Relaxed structures: Fm-3m CdO(100) on R-3c AlF3(10-14)

6 cells of CdO(100) on 2 of AlF3(10-14), with [001] along [1-210]; the film is strained by +1.9% and −1.9% in the plane and +0.3% along its normal. The learned potential PET-MAD placed the film on the substrate, for up to three pairs of terminations. DFT then relaxed up to 6 Å on each side of the interface, with the rest of the substrate held and the rest of the film rigid, and the same atoms of each slab alone.

The interface (32 Al, 60 Cd, 96 F and 60 O atoms), relaxed in r2SCAN+rVV10:
248
Lattice="4.7951 0 0 0 13.851 0 0 0 57.6" pbc="T T F"
F 1.64 1.26 7.231
F 3.118 4.708 7.21
F 1.64 8.185 7.231
F 3.118 11.633 7.21
Al 2.352 1.037 8.7
Al 2.439 4.495 8.695
Al 2.352 7.962 8.7
Al 2.439 11.421 8.695
F 2.897 2.757 8.799
F 1.907 6.22 8.798
F 2.897 9.682 8.799
F 1.907 13.146 8.798
F 3.873 0.62 9.558
F 0.923 4.078 9.558
F 3.873 7.545 9.558
F 0.923 11.003 9.558
F 1.403 1.332 10.168
F 3.395 4.795 10.158
F 1.403 8.257 10.168
F 3.395 11.721 10.158
Al 4.773 0.869 11.125
F 4.292 2.608 11.146
Al 0.021 4.331 11.124
F 0.5 6.071 11.146
Al 4.773 7.795 11.125
F 4.292 9.534 11.146
Al 0.021 11.257 11.124
F 0.5 12.996 11.146
F 3.322 0.449 12.091
F 1.47 3.911 12.092
F 3.322 7.375 12.091
F 1.47 10.837 12.092
F 0.932 1.129 12.642
F 3.861 4.591 12.64
F 0.932 8.054 12.642
F 3.861 11.517 12.64
Al 2.398 0.713 13.619
F 2.882 2.445 13.619
Al 2.398 4.176 13.619
F 1.913 5.907 13.619
Al 2.398 7.639 13.619
F 2.882 9.37 13.619
Al 2.398 11.101 13.619
F 1.913 12.833 13.619
F 3.839 0.306 14.614
F 0.957 3.769 14.614
F 3.839 7.232 14.614
F 0.957 10.695 14.614
F 1.441 0.977 15.119
F 3.354 4.44 15.119
F 1.441 7.903 15.119
F 3.354 11.366 15.119
Al 0 0.571 16.114
F 4.311 2.302 16.114
Al 0 4.033 16.114
F 0.484 5.765 16.114
Al 0 7.496 16.114
F 4.311 9.227 16.114
Al 0 10.959 16.114
F 0.484 12.69 16.114
F 3.354 0.164 17.109
F 1.441 3.627 17.109
F 3.354 7.089 17.109
F 1.441 10.552 17.109
F 0.957 0.835 17.613
F 3.839 4.298 17.613
F 0.957 7.76 17.613
F 3.839 11.223 17.613
Al 2.398 0.428 18.608
F 2.882 2.159 18.608
Al 2.398 3.891 18.608
F 1.913 5.622 18.608
Al 2.398 7.354 18.608
F 2.882 9.085 18.608
Al 2.398 10.816 18.608
F 1.913 12.548 18.608
F 3.839 0.021 19.603
F 0.957 3.484 19.603
F 3.839 6.947 19.603
F 0.957 10.409 19.603
F 1.441 0.692 20.107
F 3.354 4.155 20.107
F 1.441 7.618 20.107
F 3.354 11.08 20.107
Al 0 0.285 21.103
F 4.311 2.017 21.103
Al 0 3.748 21.103
F 0.484 5.479 21.103
Al 0 7.211 21.103
F 4.311 8.942 21.103
Al 0 10.674 21.103
F 0.484 12.405 21.103
F 3.31 6.807 22.041
F 1.494 10.25 22.024
F 3.301 13.731 22.049
F 1.427 3.362 22.166
F 0.915 0.549 22.616
F 3.815 4.002 22.626
F 0.93 7.474 22.627
F 3.899 10.945 22.631
Al 2.425 10.515 23.524
F 1.897 12.223 23.536
Al 2.348 0.138 23.571
Al 2.394 7.042 23.562
F 2.919 8.781 23.552
F 2.877 1.835 23.66
F 1.917 5.338 23.665
Al 2.449 3.59 23.753
F 3.885 6.568 24.446
F 0.952 10.059 24.421
F 3.836 13.535 24.441
F 0.999 3.204 24.687
F 1.401 0.279 25.113
F 1.5 7.365 25.138
F 3.298 10.762 25.117
F 3.525 3.82 25.225
Al 4.762 6.86 25.91
F 4.273 8.619 25.873
Al 0.041 10.309 25.869
F 0.459 12.046 26.021
Al 4.647 13.736 25.968
F 0.676 5.266 26.184
F 4.515 1.59 26.367
Al 0.232 3.435 26.438
F 1.838 2.95 26.917
F 3.327 13.289 26.945
F 3.65 6.646 27.15
F 1.047 9.96 27.159
O 4.562 3.629 28.189
Cd 2.451 3.555 29.024
Cd 0.074 1.289 29.172
Cd 0 5.818 29.17
Cd 2.513 8.143 29.237
O 0.217 12.844 29.22
Cd 2.563 12.795 29.187
O 2.467 1.288 29.285
O 2.315 5.787 29.319
O 0.13 8.124 29.298
Cd 0.187 10.477 29.313
O 2.66 10.473 29.31
O 0.091 1.335 31.497
Cd 2.492 1.25 31.541
O 2.477 3.538 31.496
O 0.04 5.758 31.522
Cd 0.139 12.81 31.538
Cd 0.084 3.549 31.608
Cd 2.453 5.837 31.555
Cd 0.112 8.142 31.564
O 2.513 8.145 31.586
O 0.163 10.49 31.602
Cd 2.549 10.479 31.577
O 2.544 12.807 31.572
Cd 0.106 1.24 33.895
O 2.504 1.24 33.895
O 0.106 3.549 33.895
Cd 2.504 3.549 33.895
Cd 0.106 5.857 33.895
O 2.504 5.857 33.895
O 0.106 8.166 33.895
Cd 2.504 8.166 33.895
Cd 0.106 10.474 33.895
O 2.504 10.474 33.895
O 0.106 12.783 33.895
Cd 2.504 12.783 33.895
O 0.106 1.24 36.256
Cd 2.504 1.24 36.256
Cd 0.106 3.549 36.256
O 2.504 3.549 36.256
O 0.106 5.857 36.256
Cd 2.504 5.857 36.256
Cd 0.106 8.166 36.256
O 2.504 8.166 36.256
O 0.106 10.474 36.256
Cd 2.504 10.474 36.256
Cd 0.106 12.783 36.256
O 2.504 12.783 36.256
Cd 0.106 1.24 38.617
O 2.504 1.24 38.617
O 0.106 3.549 38.617
Cd 2.504 3.549 38.617
Cd 0.106 5.857 38.617
O 2.504 5.857 38.617
O 0.106 8.166 38.617
Cd 2.504 8.166 38.617
Cd 0.106 10.474 38.617
O 2.504 10.474 38.617
O 0.106 12.783 38.617
Cd 2.504 12.783 38.617
O 0.106 1.24 40.977
Cd 2.504 1.24 40.977
Cd 0.106 3.549 40.977
O 2.504 3.549 40.977
O 0.106 5.857 40.977
Cd 2.504 5.857 40.977
Cd 0.106 8.166 40.977
O 2.504 8.166 40.977
O 0.106 10.474 40.977
Cd 2.504 10.474 40.977
Cd 0.106 12.783 40.977
O 2.504 12.783 40.977
Cd 0.106 1.24 43.338
O 2.504 1.24 43.338
O 0.106 3.549 43.338
Cd 2.504 3.549 43.338
Cd 0.106 5.857 43.338
O 2.504 5.857 43.338
O 0.106 8.166 43.338
Cd 2.504 8.166 43.338
Cd 0.106 10.474 43.338
O 2.504 10.474 43.338
O 0.106 12.783 43.338
Cd 2.504 12.783 43.338
O 0.106 1.24 45.699
Cd 2.504 1.24 45.699
Cd 0.106 3.549 45.699
O 2.504 3.549 45.699
O 0.106 5.857 45.699
Cd 2.504 5.857 45.699
Cd 0.106 8.166 45.699
O 2.504 8.166 45.699
O 0.106 10.474 45.699
Cd 2.504 10.474 45.699
Cd 0.106 12.783 45.699
O 2.504 12.783 45.699
Cd 0.107 1.239 48.039
O 2.503 1.241 48.028
O 0.105 3.549 48.028
Cd 2.504 3.548 48.039
Cd 0.107 5.856 48.039
O 2.503 5.858 48.028
O 0.105 8.166 48.028
Cd 2.504 8.165 48.039
Cd 0.107 10.473 48.039
O 2.503 10.475 48.028
O 0.105 12.783 48.028
Cd 2.504 12.782 48.039
O 0.105 1.239 50.369
Cd 2.507 1.239 50.363
Cd 0.109 3.548 50.363
O 2.503 3.548 50.369
O 0.105 5.856 50.369
Cd 2.507 5.856 50.363
Cd 0.109 8.165 50.363
O 2.503 8.165 50.369
O 0.105 10.473 50.369
Cd 2.507 10.473 50.363
Cd 0.109 12.782 50.363
O 2.503 12.782 50.369

The strained slab of Fm-3m CdO(100) alone (60 Cd and 60 O atoms), relaxed in r2SCAN+rVV10:
120
Lattice="4.7951 0 0 0 13.851 0 0 0 34.56" pbc="T T F"
Cd 0.099 1.235 6.716
O 2.496 1.235 6.699
O 0.098 3.543 6.699
Cd 2.496 3.543 6.716
Cd 0.098 5.852 6.716
O 2.496 5.852 6.699
O 0.098 8.161 6.699
Cd 2.496 8.16 6.716
Cd 0.098 10.469 6.716
O 2.495 10.469 6.699
O 0.098 12.777 6.699
Cd 2.496 12.777 6.716
O 0.098 1.235 9.042
Cd 2.496 1.235 9.04
Cd 0.098 3.543 9.04
O 2.495 3.544 9.042
O 0.098 5.852 9.042
Cd 2.495 5.852 9.04
Cd 0.098 8.16 9.04
O 2.495 8.161 9.042
O 0.098 10.469 9.042
Cd 2.496 10.469 9.04
Cd 0.098 12.777 9.04
O 2.495 12.777 9.042
Cd 0.098 1.235 11.378
O 2.495 1.235 11.378
O 0.098 3.544 11.378
Cd 2.495 3.544 11.378
Cd 0.098 5.852 11.378
O 2.495 5.852 11.378
O 0.098 8.161 11.378
Cd 2.495 8.161 11.378
Cd 0.098 10.469 11.378
O 2.495 10.469 11.378
O 0.098 12.778 11.378
Cd 2.495 12.778 11.378
O 0.098 1.235 13.739
Cd 2.495 1.235 13.739
Cd 0.098 3.544 13.739
O 2.495 3.544 13.739
O 0.098 5.852 13.739
Cd 2.495 5.852 13.739
Cd 0.098 8.161 13.739
O 2.495 8.161 13.739
O 0.098 10.469 13.739
Cd 2.495 10.469 13.739
Cd 0.098 12.778 13.739
O 2.495 12.778 13.739
Cd 0.098 1.235 16.1
O 2.495 1.235 16.1
O 0.098 3.544 16.1
Cd 2.495 3.544 16.1
Cd 0.098 5.852 16.1
O 2.495 5.852 16.1
O 0.098 8.161 16.1
Cd 2.495 8.161 16.1
Cd 0.098 10.469 16.1
O 2.495 10.469 16.1
O 0.098 12.778 16.1
Cd 2.495 12.778 16.1
O 0.098 1.235 18.46
Cd 2.495 1.235 18.46
Cd 0.098 3.544 18.46
O 2.495 3.544 18.46
O 0.098 5.852 18.46
Cd 2.495 5.852 18.46
Cd 0.098 8.161 18.46
O 2.495 8.161 18.46
O 0.098 10.469 18.46
Cd 2.495 10.469 18.46
Cd 0.098 12.778 18.46
O 2.495 12.778 18.46
Cd 0.098 1.235 20.821
O 2.495 1.235 20.821
O 0.098 3.544 20.821
Cd 2.495 3.544 20.821
Cd 0.098 5.852 20.821
O 2.495 5.852 20.821
O 0.098 8.161 20.821
Cd 2.495 8.161 20.821
Cd 0.098 10.469 20.821
O 2.495 10.469 20.821
O 0.098 12.778 20.821
Cd 2.495 12.778 20.821
O 0.098 1.235 23.182
Cd 2.495 1.235 23.182
Cd 0.098 3.544 23.182
O 2.495 3.544 23.182
O 0.098 5.852 23.182
Cd 2.495 5.852 23.182
Cd 0.098 8.161 23.182
O 2.495 8.161 23.182
O 0.098 10.469 23.182
Cd 2.495 10.469 23.182
Cd 0.098 12.778 23.182
O 2.495 12.778 23.182
Cd 0.098 1.234 25.521
O 2.495 1.236 25.51
O 0.097 3.544 25.51
Cd 2.496 3.543 25.521
Cd 0.098 5.851 25.521
O 2.495 5.853 25.51
O 0.097 8.161 25.51
Cd 2.496 8.16 25.521
Cd 0.098 10.468 25.521
O 2.495 10.47 25.51
O 0.097 12.778 25.51
Cd 2.496 12.777 25.521
Cd 2.498 1.234 27.846
Cd 0.101 3.543 27.846
Cd 2.498 5.851 27.846
Cd 0.101 8.16 27.846
Cd 2.498 10.468 27.846
Cd 0.101 12.777 27.846
O 0.097 1.234 27.852
O 2.495 3.543 27.852
O 0.097 5.851 27.852
O 2.495 8.16 27.852
O 0.097 10.468 27.852
O 2.495 12.777 27.852

The interface (32 Al, 60 Cd, 96 F and 60 O atoms), relaxed in r2SCAN+rVV10:
248
Lattice="4.7951 0 0 0 13.851 0 0 0 57.6" pbc="T T F"
F 2.829 4.644 6.791
F 2.829 11.57 6.791
F 1.798 1.222 6.854
F 1.798 8.148 6.854
Al 2.382 1.036 8.378
Al 2.395 4.487 8.363
Al 2.382 7.962 8.378
Al 2.395 11.413 8.363
F 2.905 2.762 8.495
F 1.914 6.228 8.499
F 2.905 9.688 8.495
F 1.914 13.153 8.499
F 3.902 0.614 9.228
F 0.896 4.067 9.23
F 3.902 7.539 9.228
F 0.896 10.992 9.23
F 1.41 1.339 9.835
F 3.389 4.794 9.809
F 1.41 8.264 9.835
F 3.389 11.719 9.809
Al 4.785 0.865 10.797
F 4.296 2.599 10.827
Al 0.007 4.33 10.792
F 0.505 6.067 10.815
Al 4.785 7.79 10.797
F 4.296 9.525 10.827
Al 0.007 11.255 10.792
F 0.505 12.992 10.815
F 3.327 0.437 11.759
F 1.463 3.915 11.767
F 3.327 7.362 11.759
F 1.463 10.84 11.767
F 0.936 1.125 12.31
F 3.845 4.593 12.302
F 0.936 8.051 12.31
F 3.845 11.519 12.302
Al 2.398 0.713 13.288
F 2.882 2.445 13.288
Al 2.398 4.176 13.288
F 1.913 5.907 13.288
Al 2.398 7.639 13.288
F 2.882 9.37 13.288
Al 2.398 11.101 13.288
F 1.913 12.833 13.288
F 3.839 0.306 14.284
F 0.957 3.769 14.284
F 3.839 7.232 14.284
F 0.957 10.695 14.284
F 1.441 0.977 14.788
F 3.354 4.44 14.788
F 1.441 7.903 14.788
F 3.354 11.366 14.788
Al 0 0.571 15.783
F 4.311 2.302 15.783
Al 0 4.033 15.783
F 0.484 5.765 15.783
Al 0 7.496 15.783
F 4.311 9.227 15.783
Al 0 10.959 15.783
F 0.484 12.69 15.783
F 3.354 0.164 16.778
F 1.441 3.627 16.778
F 3.354 7.089 16.778
F 1.441 10.552 16.778
F 0.957 0.835 17.282
F 3.839 4.298 17.282
F 0.957 7.76 17.282
F 3.839 11.223 17.282
Al 2.398 0.428 18.277
F 2.882 2.159 18.277
Al 2.398 3.891 18.277
F 1.913 5.622 18.277
Al 2.398 7.354 18.277
F 2.882 9.085 18.277
Al 2.398 10.816 18.277
F 1.913 12.548 18.277
F 3.839 0.021 19.272
F 0.957 3.484 19.272
F 3.839 6.947 19.272
F 0.957 10.409 19.272
F 1.441 0.692 19.776
F 3.354 4.155 19.776
F 1.441 7.618 19.776
F 3.354 11.08 19.776
Al 0 0.285 20.771
F 4.311 2.017 20.771
Al 0 3.748 20.771
F 0.484 5.479 20.771
Al 0 7.211 20.771
F 4.311 8.942 20.771
Al 0 10.674 20.771
F 0.484 12.405 20.771
F 1.435 3.33 21.776
F 3.323 6.811 21.753
F 1.452 10.277 21.763
F 3.377 13.719 21.78
F 0.98 0.546 22.261
F 3.841 4.019 22.29
F 0.919 7.477 22.289
F 3.852 10.927 22.289
F 1.875 5.327 23.249
Al 2.43 0.146 23.268
F 2.91 1.885 23.254
Al 2.389 3.607 23.275
Al 2.353 7.068 23.275
F 2.85 8.793 23.26
Al 2.409 10.528 23.285
F 1.949 12.266 23.275
F 3.795 6.645 24.213
F 0.928 10.194 24.231
F 0.982 3.122 24.301
F 3.82 13.59 24.341
F 1.456 0.4 24.729
F 3.283 3.913 24.825
F 1.423 7.35 24.822
F 3.31 10.715 24.838
F 0.525 5.209 25.583
F 4.179 1.743 25.681
Al 4.755 3.492 25.709
Al 4.712 6.896 25.711
Al 0.085 0.092 25.783
F 4.297 8.646 25.756
Al 0.039 10.355 25.756
F 0.088 12.152 25.971
F 3.668 6.526 26.946
F 1.228 10.065 26.879
F 0.879 0.351 27.209
F 0.422 3.4 27.274
O 1.137 7.053 29.439
O 3.539 0.128 29.539
Cd 3.533 7.047 29.518
Cd 1.157 9.377 29.519
O 3.556 9.389 29.462
Cd 1.154 0.139 29.614
Cd 3.561 2.437 29.628
Cd 1.14 4.729 29.584
O 3.53 4.728 29.582
O 1.138 11.679 29.572
Cd 3.538 11.684 29.6
O 1.181 2.435 29.692
O 1.143 0.111 31.933
Cd 3.542 0.131 31.911
Cd 1.153 2.449 31.947
O 3.554 2.438 31.939
O 1.139 4.792 31.914
Cd 3.538 4.762 31.906
Cd 1.14 7.069 31.869
O 3.538 7.08 31.865
O 1.147 9.353 31.873
Cd 3.545 9.363 31.875
Cd 1.141 11.663 31.907
O 3.539 11.662 31.906
Cd 1.144 0.136 34.243
O 3.541 0.136 34.243
O 1.144 2.444 34.243
Cd 3.541 2.444 34.243
Cd 1.144 4.753 34.243
O 3.541 4.753 34.243
O 1.144 7.061 34.243
Cd 3.541 7.061 34.243
Cd 1.144 9.37 34.243
O 3.541 9.37 34.243
O 1.144 11.678 34.243
Cd 3.541 11.678 34.243
O 1.144 0.136 36.604
Cd 3.541 0.136 36.604
Cd 1.144 2.444 36.604
O 3.541 2.444 36.604
O 1.144 4.753 36.604
Cd 3.541 4.753 36.604
Cd 1.144 7.061 36.604
O 3.541 7.061 36.604
O 1.144 9.37 36.604
Cd 3.541 9.37 36.604
Cd 1.144 11.678 36.604
O 3.541 11.678 36.604
Cd 1.144 0.136 38.965
O 3.541 0.136 38.965
O 1.144 2.444 38.965
Cd 3.541 2.444 38.965
Cd 1.144 4.753 38.965
O 3.541 4.753 38.965
O 1.144 7.061 38.965
Cd 3.541 7.061 38.965
Cd 1.144 9.37 38.965
O 3.541 9.37 38.965
O 1.144 11.678 38.965
Cd 3.541 11.678 38.965
O 1.144 0.136 41.325
Cd 3.541 0.136 41.325
Cd 1.144 2.444 41.325
O 3.541 2.444 41.325
O 1.144 4.753 41.325
Cd 3.541 4.753 41.325
Cd 1.144 7.061 41.325
O 3.541 7.061 41.325
O 1.144 9.37 41.325
Cd 3.541 9.37 41.325
Cd 1.144 11.678 41.325
O 3.541 11.678 41.325
Cd 1.144 0.136 43.686
O 3.541 0.136 43.686
O 1.144 2.444 43.686
Cd 3.541 2.444 43.686
Cd 1.144 4.753 43.686
O 3.541 4.753 43.686
O 1.144 7.061 43.686
Cd 3.541 7.061 43.686
Cd 1.144 9.37 43.686
O 3.541 9.37 43.686
O 1.144 11.678 43.686
Cd 3.541 11.678 43.686
O 1.144 0.136 46.047
Cd 3.541 0.136 46.047
Cd 1.144 2.444 46.047
O 3.541 2.444 46.047
O 1.144 4.753 46.047
Cd 3.541 4.753 46.047
Cd 1.144 7.061 46.047
O 3.541 7.061 46.047
O 1.144 9.37 46.047
Cd 3.541 9.37 46.047
Cd 1.144 11.678 46.047
O 3.541 11.678 46.047
Cd 1.144 0.135 48.386
O 3.541 0.136 48.375
O 1.143 2.445 48.375
Cd 3.542 2.443 48.386
Cd 1.144 4.752 48.386
O 3.541 4.753 48.375
O 1.143 7.062 48.375
Cd 3.542 7.06 48.386
Cd 1.144 9.369 48.386
O 3.541 9.37 48.375
O 1.143 11.679 48.375
Cd 3.542 11.677 48.386
O 1.143 0.135 50.717
Cd 3.544 0.135 50.711
Cd 1.147 2.443 50.711
O 3.541 2.443 50.717
O 1.143 4.752 50.717
Cd 3.544 4.752 50.711
Cd 1.147 7.06 50.711
O 3.541 7.06 50.717
O 1.143 9.369 50.717
Cd 3.544 9.369 50.711
Cd 1.147 11.677 50.711
O 3.541 11.677 50.717

The interface (32 Al, 60 Cd, 96 F and 60 O atoms), relaxed in r2SCAN+rVV10:
248
Lattice="4.7951 0 0 0 13.851 0 0 0 57.6" pbc="T T F"
F 2.07 1.108 6.771
F 2.07 8.033 6.771
F 3.202 4.782 7.008
F 3.202 11.707 7.008
Al 2.38 1 8.381
Al 2.411 4.502 8.438
Al 2.38 7.926 8.381
Al 2.411 11.427 8.438
F 2.834 2.754 8.501
F 1.82 6.205 8.522
F 2.834 9.68 8.501
F 1.82 13.13 8.522
F 3.875 0.606 9.276
F 0.88 4.073 9.275
F 3.875 7.532 9.276
F 0.88 10.998 9.275
F 1.381 1.327 9.828
F 1.381 8.252 9.828
F 3.361 4.785 9.908
F 3.361 11.711 9.908
Al 4.777 0.862 10.841
Al 4.777 7.787 10.841
F 4.283 2.594 10.86
Al 0.012 4.321 10.851
F 0.49 6.06 10.873
F 4.283 9.52 10.86
Al 0.012 11.247 10.851
F 0.49 12.986 10.873
F 3.314 0.455 11.809
F 1.481 3.909 11.81
F 3.314 7.38 11.809
F 1.481 10.834 11.81
F 0.957 1.135 12.339
F 0.957 8.061 12.339
F 3.853 4.587 12.364
F 3.853 11.512 12.364
Al 2.398 0.713 13.344
F 2.882 2.445 13.344
Al 2.398 4.176 13.344
F 1.913 5.907 13.344
Al 2.398 7.639 13.344
F 2.882 9.37 13.344
Al 2.398 11.101 13.344
F 1.913 12.833 13.344
F 3.839 0.306 14.34
F 0.957 3.769 14.34
F 3.839 7.232 14.34
F 0.957 10.695 14.34
F 1.441 0.977 14.844
F 3.354 4.44 14.844
F 1.441 7.903 14.844
F 3.354 11.366 14.844
Al 0 0.571 15.839
F 4.311 2.302 15.839
Al 0 4.033 15.839
F 0.484 5.765 15.839
Al 0 7.496 15.839
F 4.311 9.227 15.839
Al 0 10.959 15.839
F 0.484 12.69 15.839
F 3.354 0.164 16.834
F 1.441 3.627 16.834
F 3.354 7.089 16.834
F 1.441 10.552 16.834
F 0.957 0.835 17.338
F 3.839 4.298 17.338
F 0.957 7.76 17.338
F 3.839 11.223 17.338
Al 2.398 0.428 18.333
F 2.882 2.159 18.333
Al 2.398 3.891 18.333
F 1.913 5.622 18.333
Al 2.398 7.354 18.333
F 2.882 9.085 18.333
Al 2.398 10.816 18.333
F 1.913 12.548 18.333
F 3.839 0.021 19.328
F 0.957 3.484 19.328
F 3.839 6.947 19.328
F 0.957 10.409 19.328
F 1.441 0.692 19.832
F 3.354 4.155 19.832
F 1.441 7.618 19.832
F 3.354 11.08 19.832
Al 0 0.285 20.828
F 4.311 2.017 20.828
Al 0 3.748 20.828
F 0.484 5.479 20.828
Al 0 7.211 20.828
F 4.311 8.942 20.828
Al 0 10.674 20.828
F 0.484 12.405 20.828
F 1.451 3.338 21.823
F 3.319 6.806 21.814
F 1.457 10.283 21.817
F 3.388 13.715 21.852
F 0.983 0.549 22.315
F 3.85 4.023 22.349
F 3.853 10.926 22.349
F 0.914 7.467 22.353
Al 2.424 0.151 23.329
F 2.929 1.876 23.312
Al 2.41 3.598 23.337
F 1.884 5.316 23.338
Al 2.345 7.058 23.338
F 2.837 8.785 23.333
Al 2.409 10.526 23.337
F 1.955 12.266 23.344
F 0.963 3.118 24.296
F 3.787 6.646 24.28
F 0.918 10.193 24.271
F 3.786 13.615 24.451
F 1.407 0.417 24.76
F 3.328 3.86 24.894
F 1.407 7.322 24.895
F 3.313 10.708 24.889
F 0.459 5.207 25.731
Al 0.046 3.451 25.775
Al 4.681 6.897 25.782
F 4.288 8.648 25.824
Al 0.045 10.348 25.798
Al 0.087 0.082 25.866
F 4.183 1.742 25.877
F 0.069 12.136 26.042
F 1.249 10.035 26.903
F 1.079 3.236 27.043
F 3.588 6.562 26.993
F 0.98 0.26 27.248
O 1.125 6.804 29.401
Cd 1.142 4.468 29.509
O 3.54 4.455 29.477
Cd 3.521 6.795 29.479
Cd 1.145 9.127 29.487
O 3.545 9.141 29.451
O 3.525 13.72 29.499
Cd 3.527 2.17 29.585
O 1.121 11.424 29.564
Cd 3.521 11.428 29.57
Cd 1.137 13.73 29.589
O 1.132 2.183 29.656
Cd 3.533 4.5 31.846
Cd 1.13 6.806 31.823
O 3.528 6.807 31.82
O 1.137 9.087 31.841
Cd 3.534 9.102 31.838
Cd 1.131 2.196 31.905
O 3.529 2.186 31.896
O 1.135 4.534 31.858
Cd 1.128 11.404 31.877
O 3.525 11.409 31.875
O 1.131 13.71 31.901
Cd 3.529 13.726 31.873
O 1.132 2.184 34.202
Cd 3.529 2.184 34.202
Cd 1.132 4.493 34.202
O 3.529 4.493 34.202
O 1.132 6.801 34.202
Cd 3.529 6.801 34.202
Cd 1.132 9.11 34.202
O 3.529 9.11 34.202
O 1.132 11.418 34.202
Cd 3.529 11.418 34.202
Cd 1.132 13.727 34.202
O 3.529 13.727 34.202
Cd 1.132 2.184 36.563
O 3.529 2.184 36.563
O 1.132 4.493 36.563
Cd 3.529 4.493 36.563
Cd 1.132 6.801 36.563
O 3.529 6.801 36.563
O 1.132 9.11 36.563
Cd 3.529 9.11 36.563
Cd 1.132 11.418 36.563
O 3.529 11.418 36.563
O 1.132 13.727 36.563
Cd 3.529 13.727 36.563
O 1.132 2.184 38.923
Cd 3.529 2.184 38.923
Cd 1.132 4.493 38.923
O 3.529 4.493 38.923
O 1.132 6.801 38.923
Cd 3.529 6.801 38.923
Cd 1.132 9.11 38.923
O 3.529 9.11 38.923
O 1.132 11.418 38.923
Cd 3.529 11.418 38.923
Cd 1.132 13.727 38.923
O 3.529 13.727 38.923
Cd 1.132 2.184 41.284
O 3.529 2.184 41.284
O 1.132 4.493 41.284
Cd 3.529 4.493 41.284
Cd 1.132 6.801 41.284
O 3.529 6.801 41.284
O 1.132 9.11 41.284
Cd 3.529 9.11 41.284
Cd 1.132 11.418 41.284
O 3.529 11.418 41.284
O 1.132 13.727 41.284
Cd 3.529 13.727 41.284
O 1.132 2.184 43.645
Cd 3.529 2.184 43.645
Cd 1.132 4.493 43.645
O 3.529 4.493 43.645
O 1.132 6.801 43.645
Cd 3.529 6.801 43.645
Cd 1.132 9.11 43.645
O 3.529 9.11 43.645
O 1.132 11.418 43.645
Cd 3.529 11.418 43.645
Cd 1.132 13.727 43.645
O 3.529 13.727 43.645
Cd 1.132 2.184 46.006
O 3.529 2.184 46.006
O 1.132 4.493 46.006
Cd 3.529 4.493 46.006
Cd 1.132 6.801 46.006
O 3.529 6.801 46.006
O 1.132 9.11 46.006
Cd 3.529 9.11 46.006
Cd 1.132 11.418 46.006
O 3.529 11.418 46.006
O 1.132 13.727 46.006
Cd 3.529 13.727 46.006
O 1.131 2.185 48.334
Cd 3.53 2.183 48.345
Cd 1.132 4.492 48.345
O 3.528 4.494 48.334
O 1.131 6.802 48.334
Cd 3.53 6.8 48.345
Cd 1.132 9.109 48.345
O 3.528 9.111 48.334
O 1.131 11.419 48.334
Cd 3.53 11.417 48.345
Cd 1.132 13.726 48.345
O 3.528 13.728 48.334
Cd 1.134 2.183 50.67
O 3.528 2.184 50.676
O 1.131 4.492 50.676
Cd 3.532 4.492 50.67
Cd 1.134 6.8 50.67
O 3.528 6.801 50.676
O 1.131 9.109 50.676
Cd 3.532 9.109 50.67
Cd 1.134 11.417 50.67
O 3.528 11.418 50.676
O 1.131 13.726 50.676
Cd 3.532 13.726 50.67
